Relaxed structures from a DFT study of interstitial F in amorphous InGaZnO4 (cooled at 270 K/ps)

They can include metastable forms and reference structures, such as a clean host or a free molecule. Learned potentials proposed many of the starting structures, and made any amorphous part.

A periodic cell (24 Ga, 24 In, 96 O and 24 Zn atoms), relaxed in r2SCAN:
168
Lattice="12.9558 0 0 0 12.9558 0 0 0 12.9558" pbc="T T T"
O 9.635 6.559 0.089
O 4.618 4.361 0.172
Zn 4.616 12.114 0.184
Ga 10.169 4.838 0.274
O 10.527 1.355 0.442
Zn 4.553 2.215 0.664
Zn 7.612 3.389 0.726
Ga 1.969 10.743 0.721
Zn 12.133 0.169 0.872
Ga 5.213 5.992 0.998
O 10.092 9.492 0.958
O 5.918 10.547 0.964
O 2.594 1.531 1.141
O 7.884 12.684 1.077
O 11.761 4.468 1.177
O 0.366 11.469 1.214
O 3.661 6.951 1.344
In 0.425 5.77 1.403
O 12.29 7.616 1.434
O 9.337 3.691 1.455
O 1.768 4.184 1.55
Zn 10.129 7.66 1.576
O 4.928 0.271 1.692
O 6.213 2.561 1.842
Ga 10.982 2.782 1.841
O 12.621 1.805 1.876
O 3.128 10.198 2.005
Zn 9.461 10.966 2.005
Ga 6.657 0.702 2.139
Ga 1.313 2.51 2.105
O 6.167 5.403 2.439
O 10.954 12.114 2.364
Zn 3.735 8.336 2.647
Ga 6.17 10.236 2.787
Zn 3.326 0.637 2.861
O 5.689 8.493 2.924
Ga 5.746 3.77 3.234
O 7.945 10.671 3.213
In 12.853 11.464 3.234
O 1.054 6.348 3.35
O 10.319 7.243 3.394
Zn 10.629 0.511 3.649
O 10.598 2.387 3.641
In 12.384 7.637 3.64
O 3.979 3.902 3.658
Zn 2.75 5.497 3.841
Zn 6.179 6.855 3.798
Ga 3.235 10.756 3.795
O 7.236 0.566 3.869
O 1.697 2.031 3.863
O 5.02 11.268 3.862
O 2.011 12.142 3.882
O 12.719 9.63 4.027
O 4.356 1.353 4.357
O 3.029 9.039 4.402
O 7.056 3.432 4.493
O 4.411 6.494 4.725
O 12.255 12.788 4.797
Ga 3.129 2.72 4.916
Ga 8.427 11.205 4.907
Ga 7.939 1.838 5.022
O 7.622 6.579 4.975
In 9.377 7.655 5.198
In 5.496 12.831 5.246
O 9.497 12.754 5.153
In 1.134 0.543 5.438
Zn 11.213 2.983 5.351
O 9.385 9.744 5.519
O 2.432 4.462 5.61
Ga 3.968 8.076 5.644
In 8.185 4.719 5.705
O 11.601 7.7 5.735
Zn 12.338 9.582 5.89
O 9.262 2.799 5.977
O 12.309 4.335 6.126
O 7.044 11.497 6.113
O 6.795 1.3 6.448
O 2.458 1.762 6.436
O 5.331 9.081 6.369
Ga 10.943 12.79 6.392
Zn 4.032 5.451 6.457
O 9.833 5.839 6.495
Ga 11.656 6.066 6.669
O 4.131 12.176 6.721
O 11.797 1.465 6.941
Ga 1.091 4.625 6.852
O 3.029 7.095 6.881
O 11.36 11.066 6.923
O 0.877 9.579 7.091
O 0.323 6.225 7.511
O 8.395 8.045 7.465
O 0.919 12.66 7.493
O 7.393 4.546 7.589
Ga 6.568 8.307 7.56
In 9.753 9.72 7.603
O 4.821 4.268 7.717
In 7.696 12.635 7.685
O 9.65 0.367 7.867
Zn 10.077 2.303 7.863
In 4.634 10.544 7.864
In 6.241 2.623 7.973
In 1.529 7.901 7.992
In 2.932 0.447 8.085
O 5.496 6.94 8.167
Zn 8.883 6.097 8.321
O 1.846 3.986 8.398
In 12.912 10.806 8.468
Ga 12.804 0.899 8.612
O 11.384 9.13 8.748
O 3.283 9.246 8.847
O 4.396 1.804 8.893
Ga 6.208 5.347 8.872
O 6.228 9.586 8.886
O 8.673 10.991 8.909
O 9.601 3.718 9.041
O 7.045 0.895 9.2
O 10.664 6.266 9.195
In 3.671 3.728 9.418
O 3.975 11.978 9.463
O 11.87 12.446 9.475
O 1.524 1.196 9.638
O 11.969 2.371 9.596
In 4.122 7.504 9.742
O 7.596 6.267 9.79
O 6.406 3.576 9.906
O 1.974 7.091 9.867
In 9.826 12.453 9.897
In 0.815 3.25 10.01
Ga 10.959 4.595 9.982
Ga 10.928 7.913 10.032
Zn 7.693 9.669 10.087
O 1.049 10.846 10.213
O 4.612 5.492 10.252
In 5.36 0.502 10.364
O 12.71 4.94 10.535
In 2.995 10.451 10.642
In 8.358 3.095 10.726
O 9.301 8.432 10.741
O 9.655 1.293 10.855
Ga 0.642 6.496 10.959
Zn 12.773 11.908 11.243
O 2.461 3.318 11.257
O 12.247 7.697 11.295
Zn 11.373 1.942 11.548
O 10.348 3.904 11.613
Zn 5.772 4.541 11.564
O 4.061 8.746 11.554
O 5.86 11.936 11.648
In 8.023 6.801 11.744
O 11.478 10.594 11.77
O 8.913 11.891 11.827
In 2.19 1.047 11.921
O 4.259 1.309 11.925
O 7.45 9.603 12.002
O 0.076 0.723 12.068
Zn 9.63 9.933 12.069
O 7.617 4.668 12.167
O 7.553 1.92 12.332
O 2.82 11.802 12.392
O 1.572 6.163 12.538
Ga 8.926 0.717 12.636
Zn 5.702 8.94 12.725
Ga 7.233 11.362 12.69
Zn 2.684 4.483 12.807
O 6.173 7.056 12.772
Zn 2.755 7.78 12.779
O 1.479 9.228 12.771
In 12.334 9.13 12.929

A periodic cell (1 F, 24 Ga, 24 In, 96 O and 24 Zn atoms, charge -1), relaxed in r2SCAN:
169
Lattice="12.9558 0 0 0 12.9558 0 0 0 12.9558" pbc="T T T"
O 9.614 6.577 0.102
O 4.613 4.393 0.151
Ga 10.175 4.863 0.231
Zn 4.593 12.074 0.154
O 10.519 1.363 0.432
Zn 4.546 2.197 0.646
Zn 7.614 3.413 0.726
Ga 1.945 10.723 0.777
Zn 12.123 0.153 0.894
O 10.072 9.48 0.923
O 5.917 10.553 0.93
Ga 5.209 6.028 0.966
O 7.88 12.685 1.04
O 11.779 4.48 1.111
O 2.59 1.522 1.193
O 0.295 11.387 1.206
O 3.671 7.006 1.285
O 9.353 3.712 1.424
In 0.426 5.791 1.417
O 12.293 7.634 1.455
O 4.941 0.257 1.643
O 1.77 4.189 1.594
Zn 10.127 7.67 1.606
O 12.637 1.816 1.841
O 6.186 2.573 1.808
Ga 11.011 2.823 1.81
Zn 9.472 10.987 1.932
Ga 6.656 0.71 2.098
O 3.114 10.28 2.076
Ga 1.325 2.508 2.175
O 6.126 5.422 2.423
O 10.95 12.145 2.367
Zn 3.724 8.424 2.563
Zn 3.349 0.508 2.826
Ga 6.162 10.266 2.773
O 5.682 8.516 2.885
O 7.963 10.68 3.138
Ga 5.733 3.779 3.206
In 12.818 11.419 3.249
O 1.01 6.296 3.396
O 10.305 7.221 3.421
Zn 10.746 0.599 3.634
O 10.696 2.479 3.627
O 3.984 3.851 3.709
In 12.357 7.595 3.719
O 7.214 0.585 3.824
Zn 6.131 6.885 3.78
O 1.94 12.148 3.787
Zn 2.719 5.456 3.899
O 5.003 11.27 3.858
O 1.621 2.075 3.955
Ga 3.192 10.749 4.012
O 12.662 9.602 4.078
O 2.971 8.947 4.32
O 4.282 1.221 4.375
O 7.094 3.424 4.396
O 4.389 6.463 4.734
Ga 8.558 11.225 4.799
O 12.254 12.786 4.829
Ga 3.127 2.661 4.941
O 7.589 6.602 4.932
Ga 7.976 1.824 4.979
O 9.514 12.865 5.047
In 9.353 7.662 5.244
In 5.564 12.789 5.241
Zn 11.218 3.115 5.347
In 1.186 0.438 5.439
O 9.581 9.787 5.396
In 8.128 4.735 5.635
Ga 3.901 8.061 5.607
O 2.412 4.423 5.659
O 11.539 7.652 5.82
O 9.276 2.847 5.902
Zn 12.157 9.577 5.925
F 3.192 11.196 5.982
O 7.198 11.437 5.972
O 12.251 4.371 6.304
O 5.241 9.108 6.34
O 6.844 1.376 6.401
Ga 10.849 12.853 6.393
O 2.542 1.626 6.455
Zn 4.025 5.473 6.483
O 9.75 5.807 6.515
Ga 1.073 4.684 6.897
Ga 11.562 6.104 6.927
O 2.977 7.11 6.874
O 11.674 1.491 7.035
O 11.263 11.153 6.969
O 0.719 9.584 7.118
O 8.312 8.202 7.287
O 5.151 12.469 7.321
O 7.345 4.465 7.527
Ga 6.505 8.307 7.473
O 0.861 12.707 7.54
O 0.34 6.275 7.57
In 9.626 9.824 7.553
O 4.784 4.242 7.713
In 7.381 12.586 7.68
O 9.433 0.358 7.79
Zn 9.86 2.293 7.762
In 4.505 10.574 7.787
In 6.172 2.58 7.97
O 5.475 6.874 8.005
In 1.512 7.963 8.011
In 2.845 0.511 8.215
O 1.84 3.98 8.423
Zn 8.911 5.671 8.361
In 12.801 10.852 8.475
Ga 12.689 0.959 8.624
O 11.238 9.161 8.709
Ga 6.19 5.34 8.81
O 3.189 9.303 8.812
O 8.479 10.994 8.903
O 4.323 1.854 8.976
O 9.538 3.727 9.002
O 10.795 6.169 9.016
O 6.023 9.375 8.963
O 7.032 0.956 9.266
In 3.67 3.811 9.456
O 3.754 12.008 9.507
O 11.736 12.529 9.497
O 1.391 1.233 9.681
O 11.925 2.536 9.665
O 7.616 6.232 9.709
In 4.213 7.626 9.652
In 9.639 12.531 9.803
O 6.361 3.614 9.892
Ga 11.051 4.437 9.921
O 2.009 7.163 9.901
Ga 10.892 7.854 9.931
Zn 7.585 9.611 10.039
In 0.849 3.279 10.076
O 4.635 5.594 10.213
O 0.923 10.857 10.222
In 5.289 0.47 10.33
O 12.732 4.961 10.588
In 8.299 3.091 10.72
O 9.269 8.342 10.687
In 2.858 10.433 10.665
O 9.626 1.342 10.838
Ga 0.651 6.532 10.943
O 12.213 7.707 11.222
Zn 12.642 11.926 11.243
O 2.501 3.33 11.299
Zn 5.751 4.609 11.54
O 4.062 8.791 11.514
Zn 11.346 1.939 11.572
O 10.302 3.941 11.566
O 5.824 11.896 11.59
In 8.033 6.781 11.695
O 11.421 10.559 11.758
O 8.887 11.923 11.779
O 4.218 1.249 11.943
In 2.153 1.007 11.99
O 7.47 9.613 11.966
Zn 9.594 9.886 12.009
O 0.042 0.711 12.088
O 7.596 4.679 12.151
O 7.535 1.934 12.353
O 2.764 11.794 12.427
O 1.555 6.178 12.545
Ga 8.915 0.73 12.62
Ga 7.222 11.377 12.639
O 6.182 7.069 12.722
Zn 2.763 7.78 12.696
Zn 5.706 8.953 12.694
O 1.484 9.238 12.736
Zn 2.672 4.502 12.848
In 12.319 9.121 12.909

A periodic cell (1 F, 24 Ga, 24 In, 96 O and 24 Zn atoms, charge -1), relaxed in HSE06:
169
Lattice="12.9558 0 0 0 12.9558 0 0 0 12.9558" pbc="T T T"
O 4.606 4.416 0.145
O 9.589 6.563 0.113
Ga 10.168 4.861 0.228
Zn 4.592 12.016 0.205
O 10.531 1.362 0.413
Zn 4.54 2.168 0.642
Zn 7.611 3.422 0.731
Ga 1.941 10.724 0.788
Zn 12.145 0.161 0.905
Ga 5.214 6.045 0.94
O 10.046 9.448 0.934
O 5.94 10.554 0.941
O 7.855 12.725 1.026
O 11.771 4.483 1.097
O 2.586 1.521 1.183
O 3.692 7.036 1.267
O 0.357 11.473 1.264
O 9.359 3.705 1.417
In 0.412 5.778 1.416
O 12.272 7.602 1.457
O 4.933 0.27 1.645
O 1.763 4.192 1.584
Zn 10.094 7.646 1.622
O 12.646 1.842 1.811
O 6.175 2.585 1.81
Ga 11.015 2.82 1.791
Zn 9.526 10.943 1.975
Ga 6.647 0.728 2.103
O 3.139 10.303 2.069
Ga 1.331 2.511 2.162
O 6.107 5.435 2.407
O 10.973 12.136 2.378
Zn 3.763 8.449 2.549
Zn 3.333 0.508 2.84
Ga 6.19 10.273 2.783
O 5.71 8.53 2.899
Ga 5.71 3.801 3.19
O 7.983 10.699 3.151
In 12.834 11.418 3.271
O 0.978 6.287 3.389
O 10.301 7.226 3.44
O 10.712 2.466 3.602
Zn 10.747 0.584 3.655
O 3.97 3.848 3.711
In 12.342 7.594 3.712
O 7.216 0.626 3.828
Zn 6.137 6.883 3.775
O 1.96 12.132 3.818
O 1.638 2.044 3.93
Zn 2.698 5.449 3.893
O 5.021 11.274 3.862
Ga 3.216 10.74 4.016
O 12.651 9.595 4.071
O 2.998 8.938 4.31
O 4.291 1.219 4.38
O 7.053 3.477 4.407
O 4.388 6.451 4.732
Ga 8.569 11.218 4.821
O 12.279 12.779 4.837
Ga 3.122 2.643 4.926
O 7.603 6.612 4.92
Ga 7.909 1.887 4.984
O 9.552 12.817 5.056
In 5.57 12.794 5.24
Zn 11.182 3.168 5.294
In 9.356 7.662 5.258
In 1.195 0.416 5.446
O 9.567 9.772 5.423
O 2.391 4.406 5.649
In 8.105 4.764 5.649
Ga 3.919 8.051 5.6
O 11.536 7.645 5.818
O 9.254 2.867 5.873
Zn 12.169 9.561 5.927
F 3.192 11.143 5.989
O 7.199 11.467 5.968
O 12.23 4.369 6.297
O 5.252 9.087 6.339
O 6.823 1.403 6.416
O 2.536 1.611 6.442
Ga 10.854 12.835 6.41
Zn 3.993 5.443 6.46
O 9.747 5.808 6.508
Ga 1.051 4.666 6.884
Ga 11.558 6.108 6.929
O 3.01 7.108 6.884
O 11.275 11.138 6.979
O 11.677 1.459 7.066
O 0.714 9.559 7.137
O 8.316 8.207 7.302
O 5.135 12.463 7.295
O 7.331 4.479 7.528
O 0.351 6.271 7.532
Ga 6.514 8.342 7.502
O 0.875 12.686 7.545
In 9.635 9.816 7.567
Zn 9.868 2.292 7.733
O 4.788 4.269 7.726
In 7.372 12.592 7.676
O 9.417 0.365 7.787
In 4.518 10.568 7.768
In 6.16 2.586 7.992
In 1.526 7.944 7.99
O 5.5 6.933 8.115
In 2.843 0.523 8.209
O 1.825 3.967 8.405
Zn 8.919 5.647 8.363
In 12.809 10.839 8.474
Ga 12.694 0.93 8.633
O 11.232 9.156 8.723
Ga 6.191 5.349 8.827
O 3.217 9.297 8.813
O 6.073 9.503 8.91
O 8.521 11.018 8.894
O 4.311 1.87 8.968
O 9.553 3.717 8.992
O 10.809 6.163 9
O 6.984 0.929 9.254
In 3.65 3.816 9.439
O 3.75 12.026 9.492
O 11.735 12.505 9.508
O 1.387 1.23 9.661
O 11.931 2.523 9.689
O 7.643 6.19 9.73
In 4.16 7.593 9.673
In 9.639 12.556 9.793
O 6.386 3.609 9.887
Ga 11.056 4.426 9.915
O 1.989 7.155 9.884
Ga 10.876 7.843 9.929
Zn 7.594 9.674 10.038
In 0.849 3.262 10.058
O 4.617 5.569 10.218
O 0.934 10.818 10.214
In 5.262 0.467 10.333
O 12.74 4.945 10.559
In 2.881 10.451 10.632
In 8.316 3.125 10.731
O 9.267 8.335 10.706
O 9.616 1.355 10.826
Ga 0.644 6.512 10.934
O 12.202 7.677 11.211
Zn 12.653 11.879 11.245
O 2.486 3.355 11.272
Zn 5.743 4.577 11.533
O 4.043 8.796 11.503
Zn 11.355 1.902 11.558
O 10.279 3.976 11.55
O 5.809 11.931 11.622
In 8.034 6.767 11.695
O 11.44 10.535 11.827
O 8.897 11.944 11.78
O 4.186 1.282 11.912
In 2.151 0.982 12.008
O 7.47 9.662 11.953
Zn 9.593 9.887 12.027
O 0.064 0.677 12.075
O 7.578 4.687 12.162
O 7.556 1.963 12.344
O 2.775 11.766 12.419
O 1.536 6.184 12.544
Ga 8.916 0.747 12.613
Ga 7.226 11.415 12.64
O 6.198 7.09 12.712
Zn 2.741 7.793 12.705
Zn 5.721 8.97 12.67
Zn 2.668 4.508 12.833
O 1.445 9.225 12.807
In 12.304 9.044 12.899

A periodic cell (24 Ga, 24 In, 96 O and 24 Zn atoms), relaxed in HSE06:
168
Lattice="12.9558 0 0 0 12.9558 0 0 0 12.9558" pbc="T T T"
O 9.625 6.536 0.083
O 4.615 4.385 0.157
Zn 4.612 12.062 0.231
Ga 10.17 4.826 0.278
O 10.54 1.352 0.434
Zn 4.555 2.192 0.651
Zn 7.617 3.397 0.728
Ga 1.97 10.757 0.731
Zn 12.16 0.182 0.878
Ga 5.214 6.007 0.977
O 10.075 9.462 0.967
O 5.931 10.553 0.976
O 2.596 1.535 1.122
O 7.863 12.717 1.067
O 11.757 4.471 1.181
O 3.679 6.983 1.329
O 0.431 11.551 1.267
In 0.423 5.752 1.4
O 12.29 7.591 1.422
O 9.345 3.684 1.458
O 1.766 4.181 1.534
Zn 10.113 7.634 1.568
O 4.925 0.291 1.691
O 6.207 2.577 1.843
Ga 10.988 2.778 1.838
O 12.631 1.828 1.861
O 3.156 10.229 1.999
Zn 9.513 10.919 2.045
Ga 6.654 0.723 2.145
Ga 1.325 2.509 2.091
O 6.151 5.42 2.427
O 10.979 12.099 2.374
Zn 3.777 8.367 2.631
Ga 6.196 10.248 2.794
Zn 3.323 0.651 2.871
O 5.717 8.512 2.947
Ga 5.738 3.793 3.223
O 7.966 10.681 3.227
In 12.868 11.466 3.25
O 1.043 6.341 3.336
O 10.335 7.245 3.386
O 10.611 2.363 3.626
In 12.393 7.645 3.61
Zn 10.624 0.487 3.66
O 3.979 3.9 3.667
O 1.726 2.002 3.838
Zn 2.745 5.496 3.849
Zn 6.194 6.856 3.798
Ga 3.262 10.761 3.794
O 7.243 0.607 3.873
O 5.042 11.28 3.866
O 2.032 12.127 3.913
O 12.716 9.629 4.014
O 4.366 1.349 4.374
O 3.053 9.047 4.392
O 7.038 3.487 4.499
O 4.42 6.496 4.726
O 12.283 12.782 4.806
Ga 3.13 2.708 4.909
Ga 8.441 11.189 4.926
Ga 7.889 1.897 5.025
O 7.651 6.585 4.965
In 9.398 7.647 5.176
O 9.534 12.701 5.157
Zn 11.2 2.969 5.334
In 5.502 12.834 5.256
In 1.156 0.513 5.439
O 9.368 9.712 5.543
O 2.429 4.447 5.608
Ga 3.974 8.076 5.636
In 8.183 4.742 5.73
O 11.623 7.685 5.693
Zn 12.347 9.567 5.884
O 9.248 2.819 5.96
O 12.313 4.327 6.084
O 7.058 11.525 6.11
O 2.452 1.743 6.423
Zn 4.025 5.445 6.45
O 5.316 9.081 6.39
Ga 10.956 12.77 6.398
O 6.784 1.329 6.457
O 9.842 5.865 6.495
Ga 11.67 6.052 6.603
O 4.154 12.183 6.742
Ga 1.082 4.608 6.838
O 11.792 1.443 6.95
O 3.024 7.095 6.86
O 11.363 11.045 6.925
O 0.857 9.543 7.117
O 0.311 6.207 7.488
O 8.371 8.06 7.506
O 0.925 12.639 7.496
O 7.385 4.564 7.595
Ga 6.549 8.327 7.591
In 9.74 9.718 7.614
O 4.819 4.275 7.726
In 7.695 12.651 7.68
O 9.641 0.364 7.865
Zn 10.095 2.294 7.867
In 4.615 10.542 7.871
In 6.223 2.624 7.991
In 1.529 7.868 7.977
In 2.931 0.45 8.081
O 5.485 6.961 8.207
Zn 8.863 6.156 8.327
O 1.834 3.969 8.381
In 12.901 10.779 8.474
Ga 12.81 0.86 8.621
O 11.353 9.133 8.763
O 4.379 1.815 8.89
Ga 6.198 5.351 8.877
O 3.285 9.238 8.855
O 6.226 9.634 8.88
O 8.682 11.006 8.903
O 9.617 3.697 9.057
O 6.995 0.87 9.185
O 10.61 6.28 9.251
In 3.65 3.729 9.408
O 3.956 11.977 9.463
O 11.859 12.411 9.476
O 1.531 1.182 9.626
O 11.983 2.317 9.599
O 7.573 6.27 9.806
O 1.963 7.073 9.849
In 4.1 7.494 9.755
O 6.424 3.573 9.899
In 9.817 12.466 9.888
In 0.801 3.232 9.98
Ga 10.933 4.619 9.998
Ga 10.902 7.924 10.051
Zn 7.69 9.702 10.088
O 4.596 5.477 10.244
O 1.042 10.81 10.209
In 5.327 0.491 10.361
O 12.704 4.927 10.491
In 2.989 10.453 10.63
In 8.365 3.104 10.732
O 9.647 1.292 10.847
O 9.287 8.443 10.774
Ga 0.635 6.471 10.943
O 2.429 3.332 11.228
Zn 12.775 11.879 11.244
O 12.25 7.681 11.277
Zn 11.372 1.924 11.539
O 4.044 8.747 11.546
O 10.351 3.905 11.618
Zn 5.77 4.529 11.551
In 8.023 6.784 11.744
O 5.847 11.979 11.679
O 11.498 10.576 11.833
O 8.925 11.904 11.83
In 2.189 1.045 11.915
O 4.235 1.354 11.884
O 7.437 9.656 11.994
O 0.095 0.702 12.054
Zn 9.625 9.948 12.092
O 7.612 4.668 12.163
O 7.579 1.941 12.331
O 2.83 11.786 12.385
O 1.554 6.163 12.529
Ga 8.934 0.727 12.638
Zn 5.714 8.954 12.703
Ga 7.231 11.399 12.692
Zn 2.681 4.481 12.787
O 6.193 7.073 12.771
Zn 2.736 7.785 12.78
O 1.46 9.231 12.825
In 12.336 9.072 12.912

A periodic cell (24 Ga, 24 In, 96 O and 24 Zn atoms), relaxed in r2SCAN:
168
Lattice="12.9558 0 0 0 12.9558 0 0 0 12.9558" pbc="T T T"
O 9.618 6.578 0.119
O 4.622 4.367 0.172
Ga 10.182 4.863 0.249
Zn 4.62 12.089 0.181
O 10.538 1.361 0.432
Zn 4.561 2.217 0.653
Zn 7.619 3.395 0.742
Ga 1.944 10.736 0.729
Zn 12.141 0.17 0.891
O 10.073 9.492 0.949
O 5.942 10.541 0.946
Ga 5.229 6.003 0.98
O 11.778 4.482 1.137
O 7.889 12.689 1.062
O 2.601 1.554 1.152
O 0.365 11.487 1.248
O 3.675 6.959 1.33
O 9.36 3.702 1.431
In 0.42 5.8 1.414
O 12.262 7.622 1.466
O 1.777 4.216 1.584
Zn 10.105 7.674 1.622
O 4.926 0.258 1.683
O 12.635 1.831 1.843
O 6.206 2.556 1.832
Ga 11.006 2.813 1.826
O 3.121 10.19 1.998
Zn 9.464 10.982 1.986
Ga 6.653 0.695 2.124
Ga 1.32 2.533 2.116
O 6.161 5.4 2.432
O 10.948 12.138 2.384
Zn 3.735 8.332 2.647
Ga 6.175 10.239 2.776
Zn 3.326 0.631 2.852
O 5.688 8.498 2.907
Ga 5.727 3.765 3.22
O 7.944 10.692 3.193
In 12.824 11.434 3.263
O 1.014 6.342 3.381
O 10.281 7.247 3.444
O 10.667 2.447 3.641
Zn 10.663 0.565 3.657
O 3.97 3.906 3.676
In 12.333 7.602 3.715
Zn 2.721 5.493 3.839
Zn 6.158 6.859 3.785
Ga 3.228 10.749 3.788
O 5.012 11.264 3.847
O 7.223 0.557 3.854
O 1.683 2.038 3.87
O 2.002 12.132 3.885
O 12.697 9.603 4.064
O 4.34 1.349 4.349
O 3.029 9.034 4.402
O 7.047 3.409 4.464
O 4.382 6.495 4.71
O 12.251 12.804 4.808
Ga 3.117 2.72 4.919
Ga 8.447 11.23 4.881
Ga 7.933 1.816 5.017
O 7.575 6.6 4.988
O 9.492 12.809 5.14
In 5.491 12.825 5.228
Zn 11.201 3.112 5.342
In 9.342 7.664 5.272
In 1.146 0.533 5.434
O 9.441 9.794 5.474
O 2.394 4.468 5.612
Ga 3.979 8.078 5.643
In 8.141 4.726 5.652
O 11.53 7.703 5.846
O 9.252 2.807 5.938
Zn 12.32 9.555 5.934
O 7.05 11.493 6.081
O 12.241 4.358 6.314
O 6.785 1.289 6.439
O 2.458 1.765 6.436
Zn 4.002 5.439 6.44
O 5.335 9.093 6.362
Ga 10.936 12.816 6.392
O 9.782 5.788 6.488
O 4.14 12.193 6.725
Ga 1.07 4.665 6.873
Ga 11.582 6.119 6.926
O 3.101 7.116 6.938
O 11.366 11.104 6.941
O 11.779 1.477 6.995
O 0.892 9.614 7.096
O 8.413 8.116 7.392
O 0.386 6.3 7.482
Ga 6.601 8.34 7.534
O 0.917 12.678 7.493
O 7.37 4.479 7.552
In 9.765 9.748 7.577
O 4.822 4.289 7.711
In 7.669 12.605 7.679
Zn 10.005 2.316 7.788
O 9.611 0.381 7.851
In 4.637 10.556 7.857
In 6.221 2.601 7.968
In 1.57 7.946 8.001
In 2.919 0.457 8.085
O 5.573 6.978 8.222
Zn 8.947 5.723 8.345
O 1.861 4.025 8.412
In 12.915 10.845 8.466
Ga 12.783 0.945 8.6
O 11.393 9.128 8.723
O 4.379 1.814 8.899
Ga 6.225 5.343 8.856
O 3.299 9.267 8.854
O 6.253 9.629 8.86
O 8.692 11.002 8.907
O 9.589 3.743 8.997
O 10.849 6.184 8.989
O 7.021 0.869 9.188
In 3.688 3.752 9.417
O 3.952 11.993 9.463
O 11.864 12.505 9.492
O 1.481 1.229 9.618
O 11.957 2.506 9.645
In 4.143 7.519 9.738
O 7.699 6.143 9.771
O 6.405 3.563 9.902
Ga 11.079 4.455 9.919
O 1.996 7.135 9.891
Ga 10.939 7.849 9.942
In 9.809 12.494 9.881
In 0.873 3.266 10.04
Zn 7.72 9.67 10.059
O 4.637 5.505 10.247
O 1.043 10.864 10.214
In 5.347 0.493 10.362
O 12.76 4.944 10.582
In 2.989 10.461 10.646
In 8.361 3.134 10.742
O 9.32 8.364 10.689
O 9.657 1.335 10.843
Ga 0.663 6.515 10.965
O 2.509 3.315 11.286
O 12.217 7.668 11.262
Zn 12.753 11.904 11.25
Zn 11.383 1.936 11.569
O 10.328 3.958 11.569
Zn 5.767 4.53 11.56
O 4.072 8.767 11.554
O 5.86 11.92 11.636
In 8.041 6.783 11.723
O 11.474 10.577 11.771
O 8.927 11.913 11.811
O 4.257 1.282 11.934
In 2.189 1.04 11.958
O 7.496 9.608 11.975
Zn 9.633 9.899 12.037
O 0.082 0.719 12.071
O 7.6 4.672 12.187
O 7.557 1.934 12.335
O 2.809 11.797 12.406
Ga 8.93 0.732 12.628
O 1.577 6.185 12.555
O 6.187 7.063 12.743
Zn 5.729 8.947 12.709
Ga 7.252 11.369 12.667
Zn 2.686 4.504 12.831
Zn 2.766 7.8 12.774
O 1.454 9.224 12.77
In 12.306 9.087 12.915
